Relaxed structures from a DFT study of RuF adsorbed on Ru(0001) precovered with 3.9 C per nm²

They can include metastable forms and reference structures, such as a clean host or a free molecule. Learned potentials proposed many of the starting structures, and made any amorphous part.

A slab (C4FRu65), relaxed in rev-vdW-DF2 with the first 32 atoms held:
70
Lattice="10.8425 0 0 -5.4212 9.3898 0 0 0 22.5" pbc="T T F"
Ru 0 1.565 6
Ru 2.711 1.565 6
Ru 5.421 1.565 6
Ru 8.132 1.565 6
Ru -1.355 3.912 6
Ru 1.355 3.912 6
Ru 4.066 3.912 6
Ru 6.777 3.912 6
Ru -2.711 6.26 6
Ru 0 6.26 6
Ru 2.711 6.26 6
Ru 5.421 6.26 6
Ru -4.066 8.607 6
Ru -1.355 8.607 6
Ru 1.355 8.607 6
Ru 4.066 8.607 6
Ru 1.355 0.783 8.138
Ru 4.066 0.783 8.138
Ru 6.777 0.783 8.138
Ru 9.487 0.783 8.138
Ru 0 3.13 8.138
Ru 2.711 3.13 8.138
Ru 5.421 3.13 8.138
Ru 8.132 3.13 8.138
Ru -1.355 5.477 8.138
Ru 1.355 5.477 8.138
Ru 4.066 5.477 8.138
Ru 6.777 5.477 8.138
Ru -2.711 7.825 8.138
Ru 0 7.825 8.138
Ru 2.711 7.825 8.138
Ru 5.421 7.825 8.138
Ru 0.002 1.558 10.293
Ru 2.712 1.564 10.255
Ru 5.426 1.56 10.282
Ru 8.149 1.573 10.261
Ru -1.348 3.908 10.255
Ru 1.362 3.914 10.293
Ru 4.072 3.904 10.256
Ru 6.777 3.913 10.295
Ru 0.002 6.241 10.262
Ru -2.711 6.259 10.295
Ru 2.714 6.259 10.288
Ru 5.418 6.262 10.292
Ru -4.056 8.606 10.256
Ru -1.349 8.605 10.282
Ru 1.368 8.6 10.251
Ru 4.068 8.605 10.288
Ru 9.469 0.78 12.316
Ru 1.348 5.493 12.316
Ru 6.771 5.48 12.325
Ru 1.372 0.841 12.395
Ru 4.105 0.759 12.382
Ru 6.792 0.86 12.399
Ru 0.069 3.09 12.397
Ru 2.668 3.086 12.396
Ru 5.475 3.098 12.418
Ru 8.073 3.09 12.394
Ru -1.351 5.548 12.394
Ru 4.054 5.565 12.404
Ru -2.657 7.794 12.418
Ru -0.06 7.772 12.399
Ru 2.734 7.811 12.426
Ru 5.339 7.791 12.404
C -1.351 3.91 13.414
C 4.063 3.945 13.427
C -4.096 8.593 13.427
C 1.355 8.606 13.617
Ru 5.292 0.075 14.429
F 4.719 0.409 16.166

A slab (C4FRu65), relaxed in rev-vdW-DF2 with the first 32 atoms held:
70
Lattice="10.8425 0 0 -5.4212 9.3898 0 0 0 22.5" pbc="T T F"
Ru 0 1.565 6
Ru 2.711 1.565 6
Ru 5.421 1.565 6
Ru 8.132 1.565 6
Ru -1.355 3.912 6
Ru 1.355 3.912 6
Ru 4.066 3.912 6
Ru 6.777 3.912 6
Ru -2.711 6.26 6
Ru 0 6.26 6
Ru 2.711 6.26 6
Ru 5.421 6.26 6
Ru -4.066 8.607 6
Ru -1.355 8.607 6
Ru 1.355 8.607 6
Ru 4.066 8.607 6
Ru 1.355 0.783 8.138
Ru 4.066 0.783 8.138
Ru 6.777 0.783 8.138
Ru 9.487 0.783 8.138
Ru 0 3.13 8.138
Ru 2.711 3.13 8.138
Ru 5.421 3.13 8.138
Ru 8.132 3.13 8.138
Ru -1.355 5.477 8.138
Ru 1.355 5.477 8.138
Ru 4.066 5.477 8.138
Ru 6.777 5.477 8.138
Ru -2.711 7.825 8.138
Ru 0 7.825 8.138
Ru 2.711 7.825 8.138
Ru 5.421 7.825 8.138
Ru 5.421 1.551 10.249
Ru 0.004 1.563 10.261
Ru 2.717 1.564 10.285
Ru 8.13 1.567 10.282
Ru -1.343 3.913 10.252
Ru 1.351 3.906 10.285
Ru 4.053 3.919 10.257
Ru 6.774 3.913 10.275
Ru 5.43 6.249 10.258
Ru -2.71 6.255 10.292
Ru 0.003 6.253 10.256
Ru 2.716 6.265 10.291
Ru -4.07 8.61 10.283
Ru -1.348 8.608 10.278
Ru 1.344 8.592 10.262
Ru 4.073 8.608 10.285
Ru 2.723 3.169 12.325
Ru -2.705 7.881 12.327
Ru 2.705 7.873 12.316
Ru 1.451 0.735 12.408
Ru 6.854 0.726 12.411
Ru 9.439 0.748 12.418
Ru 4.041 0.76 12.432
Ru -0.012 3.169 12.388
Ru 5.404 3.172 12.382
Ru 8.084 3.154 12.386
Ru -1.417 5.425 12.398
Ru 1.423 5.432 12.397
Ru 4.011 5.425 12.392
Ru 6.839 5.441 12.425
Ru -0.003 7.886 12.391
Ru 5.419 7.882 12.397
C 0.041 1.549 13.418
C 0.001 6.255 13.404
C 5.414 6.277 13.418
C 5.428 1.554 13.609
Ru 6.884 2.463 14.429
F 7.424 2.871 16.159

A slab (C4FRu65), relaxed in rev-vdW-DF2 with the first 32 atoms held:
70
Lattice="10.8425 0 0 -5.4212 9.3898 0 0 0 22.5" pbc="T T F"
Ru 0 1.565 6
Ru 2.711 1.565 6
Ru 5.421 1.565 6
Ru 8.132 1.565 6
Ru -1.355 3.912 6
Ru 1.355 3.912 6
Ru 4.066 3.912 6
Ru 6.777 3.912 6
Ru -2.711 6.26 6
Ru 0 6.26 6
Ru 2.711 6.26 6
Ru 5.421 6.26 6
Ru -4.066 8.607 6
Ru -1.355 8.607 6
Ru 1.355 8.607 6
Ru 4.066 8.607 6
Ru 1.355 0.783 8.138
Ru 4.066 0.783 8.138
Ru 6.777 0.783 8.138
Ru 9.487 0.783 8.138
Ru 0 3.13 8.138
Ru 2.711 3.13 8.138
Ru 5.421 3.13 8.138
Ru 8.132 3.13 8.138
Ru -1.355 5.477 8.138
Ru 1.355 5.477 8.138
Ru 4.066 5.477 8.138
Ru 6.777 5.477 8.138
Ru -2.711 7.825 8.138
Ru 0 7.825 8.138
Ru 2.711 7.825 8.138
Ru 5.421 7.825 8.138
Ru 2.705 1.564 10.25
Ru -0.004 1.557 10.291
Ru 5.428 1.558 10.264
Ru 8.146 1.575 10.27
Ru -1.349 3.915 10.253
Ru 1.358 3.911 10.274
Ru 4.066 3.908 10.274
Ru 6.784 3.909 10.277
Ru 0.009 6.247 10.254
Ru -2.703 6.258 10.291
Ru 2.721 6.26 10.26
Ru 5.422 6.268 10.278
Ru -4.048 8.604 10.264
Ru -1.359 8.612 10.277
Ru 1.368 8.599 10.265
Ru 4.055 8.597 10.301
Ru 9.469 0.777 12.319
Ru 2.718 3.071 12.328
Ru 5.415 3.141 12.339
Ru 6.746 5.452 12.328
Ru 4.102 0.832 12.387
Ru 1.365 0.856 12.388
Ru 6.77 0.882 12.402
Ru 0.078 3.091 12.402
Ru 8.055 3.092 12.392
Ru 1.321 5.437 12.382
Ru 4.147 5.428 12.398
Ru -1.344 5.538 12.407
Ru -2.657 7.799 12.415
Ru -0.07 7.801 12.394
Ru 5.367 7.798 12.397
Ru 2.713 7.865 12.521
C -1.358 3.891 13.41
C -4.092 8.61 13.416
C 2.741 6.136 13.453
C 1.291 8.708 13.641
Ru 5.174 0.072 14.436
F 4.504 0.266 16.162

A slab (C4Ru64), relaxed in rev-vdW-DF2 with the first 32 atoms held:
68
Lattice="10.8425 0 0 -5.4212 9.3898 0 0 0 22.5" pbc="T T F"
Ru 0 1.565 6
Ru 2.711 1.565 6
Ru 5.421 1.565 6
Ru 8.132 1.565 6
Ru -1.355 3.912 6
Ru 1.355 3.912 6
Ru 4.066 3.912 6
Ru 6.777 3.912 6
Ru -2.711 6.26 6
Ru 0 6.26 6
Ru 2.711 6.26 6
Ru 5.421 6.26 6
Ru -4.066 8.607 6
Ru -1.355 8.607 6
Ru 1.355 8.607 6
Ru 4.066 8.607 6
Ru 1.355 0.783 8.138
Ru 4.066 0.783 8.138
Ru 6.777 0.783 8.138
Ru 9.487 0.783 8.138
Ru 0 3.13 8.138
Ru 2.711 3.13 8.138
Ru 5.421 3.13 8.138
Ru 8.132 3.13 8.138
Ru -1.355 5.477 8.138
Ru 1.355 5.477 8.138
Ru 4.066 5.477 8.138
Ru 6.777 5.477 8.138
Ru -2.711 7.825 8.138
Ru 0 7.825 8.138
Ru 2.711 7.825 8.138
Ru 5.421 7.825 8.138
Ru 0.008 1.557 10.253
Ru 2.713 1.565 10.284
Ru 5.429 1.557 10.253
Ru 8.134 1.565 10.285
Ru -1.348 3.911 10.282
Ru 1.345 3.915 10.285
Ru 4.073 3.911 10.283
Ru 6.767 3.915 10.285
Ru -2.709 6.26 10.285
Ru 0.008 6.252 10.253
Ru 2.713 6.26 10.285
Ru 5.429 6.252 10.253
Ru -4.076 8.61 10.285
Ru -1.348 8.606 10.282
Ru 1.345 8.61 10.285
Ru 4.074 8.606 10.283
Ru 2.712 3.177 12.324
Ru 8.133 3.176 12.324
Ru -2.709 7.872 12.324
Ru 2.712 7.871 12.324
Ru 1.423 0.741 12.405
Ru 4.007 0.743 12.401
Ru 6.844 0.741 12.405
Ru 9.428 0.743 12.402
Ru -0.002 3.177 12.397
Ru 5.419 3.177 12.396
Ru -1.415 5.438 12.402
Ru 1.423 5.436 12.405
Ru 4.006 5.438 12.402
Ru 6.843 5.436 12.405
Ru -0.003 7.872 12.397
Ru 5.419 7.872 12.397
C 0.004 1.556 13.422
C 5.426 1.556 13.422
C 0.004 6.251 13.422
C 5.426 6.25 13.422
